Relaxed point defects in SnO (Pca21)

Each is one defect in a periodic cell, named by the atoms that it adds and removes. Nearby atoms may have rearranged, and its site needn't be the most stable one. Unless it was free, the lattice is the bulk crystal's, which may come from another functional.

One interstitial H atom (HO32Sn32, charge +1), relaxed in r2SCAN+rVV10:
65
Lattice="0 -11.2329 0 0 -5.6164 -10.1407 10.6859 -5.6164 0" pbc="T T T"
Sn 2.744 -12.565 -8.893
Sn 10.546 -21.188 -8.826
Sn 7.872 -18.149 -8.817
Sn 5.253 -15.55 -8.817
Sn 10.544 -15.545 -8.84
Sn 7.878 -12.548 -8.809
Sn 5.208 -9.94 -8.798
Sn 2.579 -6.877 -8.832
H 0.101 -12.745 -8.557
O 6.015 -17.42 -8.159
O 8.708 -16.299 -8.164
O 3.348 -16.244 -8.19
O 5.996 -11.808 -8.159
O 3.297 -10.685 -8.158
O 8.671 -10.68 -8.188
O 0.677 -6.171 -8.189
O 0.633 -12.034 -8.139
Sn 8.134 -15.555 -6.266
Sn 2.796 -15.526 -6.287
Sn 5.448 -12.528 -6.252
Sn 2.786 -9.925 -6.254
Sn 8.112 -9.948 -6.287
Sn 0.124 -6.891 -6.28
Sn 5.451 -6.904 -6.258
Sn 0.111 -12.554 -5.968
O 10.021 -10.637 -5.665
O 7.346 -17.414 -5.62
O 4.676 -16.26 -5.641
O 10.047 -16.246 -5.611
O 2.018 -11.795 -5.602
O 7.343 -11.811 -5.634
O 4.68 -10.644 -5.639
O 2.004 -6.151 -5.644
Sn 10.577 -9.924 -3.76
Sn 2.593 -6.887 -3.764
Sn 5.243 -15.531 -3.745
Sn 10.568 -15.514 -3.693
Sn 2.626 -12.484 -3.69
Sn 7.9 -12.539 -3.74
Sn 5.259 -9.905 -3.747
Sn 7.893 -6.909 -3.722
O 8.684 -16.274 -3.095
O 0.67 -11.81 -3.141
O 6.022 -11.779 -3.1
O 8.706 -10.679 -3.111
O 3.352 -10.594 -3.107
O 0.702 -6.161 -3.117
O 6.014 -6.169 -3.092
O 3.356 -5.024 -3.102
Sn 0.1 -6.907 -1.27
Sn 8.097 -15.563 -1.202
Sn 5.434 -12.52 -1.218
Sn 2.792 -9.894 -1.201
Sn 8.095 -9.94 -1.236
Sn 5.441 -6.918 -1.217
Sn 2.767 -4.305 -1.212
Sn 0.117 -1.286 -1.223
O 10.006 -16.271 -0.586
O 1.992 -11.764 -0.586
O 7.313 -11.795 -0.557
O 9.985 -10.669 -0.564
O 4.667 -10.648 -0.571
O 7.317 -6.198 -0.558
O 1.949 -6.159 -0.524
O 4.622 -5.08 -0.532

One interstitial H atom (HO32Sn32, charge -1), relaxed in r2SCAN+rVV10:
65
Lattice="0 -11.2329 0 0 -5.6164 -10.1407 10.6859 -5.6164 0" pbc="T T T"
Sn 10.511 -21.056 -8.897
Sn 7.875 -18.129 -8.792
Sn 5.23 -15.524 -8.781
Sn 2.49 -12.638 -8.789
Sn 7.934 -12.498 -8.786
Sn 5.177 -9.999 -8.768
Sn 10.577 -15.587 -8.746
Sn 2.536 -6.767 -8.711
O 5.974 -17.424 -8.168
O 8.646 -16.258 -8.176
O 0.609 -11.867 -8.184
O 3.292 -10.755 -8.153
O 8.654 -10.606 -8.161
O 0.633 -6.029 -8.171
O 3.314 -16.118 -8.122
O 6.022 -11.838 -8.138
H 1.259 -14.238 -7.046
Sn 0.075 -12.707 -6.312
Sn 2.717 -10.049 -6.26
Sn 8.071 -9.856 -6.283
Sn 5.488 -7.006 -6.279
Sn 0.065 -6.752 -6.284
Sn 8.143 -15.577 -6.237
Sn 2.861 -15.347 -6.181
Sn 5.507 -12.588 -6.24
O 10.058 -16.236 -5.686
O 7.381 -17.476 -5.65
O 4.714 -16.457 -5.583
O 1.953 -11.918 -5.616
O 7.345 -11.731 -5.594
O 4.625 -10.753 -5.633
O 9.956 -10.532 -5.616
O 1.919 -5.971 -5.635
Sn 5.251 -15.628 -3.757
Sn 10.595 -15.579 -3.779
Sn 5.215 -9.958 -3.774
Sn 7.949 -6.969 -3.767
Sn 2.528 -6.865 -3.828
Sn 2.554 -12.589 -3.714
Sn 7.928 -12.486 -3.719
Sn 10.571 -9.865 -3.721
O 8.694 -16.315 -3.163
O 0.684 -11.817 -3.068
O 6.033 -11.788 -3.07
O 3.345 -10.69 -3.101
O 8.701 -10.624 -3.06
O 6.078 -6.227 -3.067
O 0.675 -6.116 -3.101
O 3.387 -5.11 -3.037
Sn 8.088 -15.597 -1.275
Sn 5.435 -12.509 -1.181
Sn 2.772 -9.92 -1.223
Sn 8.126 -9.913 -1.161
Sn 5.457 -6.957 -1.197
Sn 0.069 -6.893 -1.232
Sn 2.773 -4.384 -1.167
Sn 0.129 -1.312 -1.176
O 9.951 -16.326 -0.609
O 1.958 -6.243 -0.554
O 1.987 -11.758 -0.512
O 7.325 -11.777 -0.546
O 4.645 -10.644 -0.533
O 10.009 -10.642 -0.534
O 7.32 -6.203 -0.536
O 4.662 -5.106 -0.533

One interstitial H atom (HO32Sn32, atomic moments summing to 0.6 μB), loosely relaxed in r2SCAN+rVV10:
65
Lattice="0 -11.2329 0 0 -5.6164 -10.1407 10.6859 -5.6164 0" pbc="T T T"
Sn 10.538 -21.104 -8.841
Sn 7.892 -18.146 -8.8
Sn 10.57 -15.564 -8.788
Sn 5.254 -15.543 -8.814
Sn 2.533 -12.552 -8.813
Sn 7.914 -12.516 -8.799
Sn 5.211 -9.962 -8.792
Sn 2.545 -6.837 -8.778
O 5.999 -17.426 -8.163
O 8.668 -16.277 -8.169
O 0.647 -11.832 -8.164
O 6.014 -11.819 -8.153
O 3.318 -10.688 -8.168
O 8.674 -10.64 -8.162
O 0.662 -6.093 -8.164
O 3.339 -16.187 -8.148
H 1.289 -14.514 -6.823
Sn 8.118 -15.563 -6.26
Sn 2.839 -15.473 -6.258
Sn 0.066 -12.574 -6.282
Sn 5.457 -12.565 -6.266
Sn 2.745 -9.986 -6.266
Sn 8.077 -9.911 -6.278
Sn 5.466 -6.958 -6.272
Sn 0.092 -6.825 -6.276
O 10.025 -16.254 -5.654
O 7.345 -17.44 -5.628
O 4.693 -16.341 -5.615
O 1.962 -11.864 -5.633
O 7.316 -11.78 -5.612
O 4.637 -10.714 -5.636
O 9.956 -10.614 -5.616
O 1.949 -6.019 -5.609
Sn 5.221 -9.965 -3.754
Sn 2.547 -6.863 -3.764
Sn 5.251 -15.572 -3.736
Sn 10.577 -15.559 -3.744
Sn 2.543 -12.561 -3.734
Sn 7.91 -12.516 -3.73
Sn 10.552 -9.902 -3.73
Sn 7.915 -6.937 -3.739
O 8.685 -16.295 -3.12
O 0.671 -11.808 -3.086
O 6.016 -11.814 -3.081
O 3.337 -10.691 -3.104
O 8.679 -10.648 -3.078
O 6.035 -6.199 -3.079
O 0.67 -6.142 -3.09
O 3.366 -5.047 -3.07
Sn 8.097 -15.561 -1.232
Sn 5.436 -12.536 -1.189
Sn 2.774 -9.927 -1.22
Sn 8.109 -9.932 -1.183
Sn 0.087 -6.899 -1.212
Sn 5.449 -6.929 -1.193
Sn 2.778 -4.326 -1.184
Sn 0.099 -1.29 -1.19
O 9.983 -16.275 -0.587
O 4.65 -10.665 -0.552
O 10 -10.65 -0.552
O 1.974 -6.19 -0.555
O 4.662 -5.064 -0.551
O 1.977 -11.772 -0.54
O 7.32 -11.796 -0.546
O 7.326 -6.186 -0.545
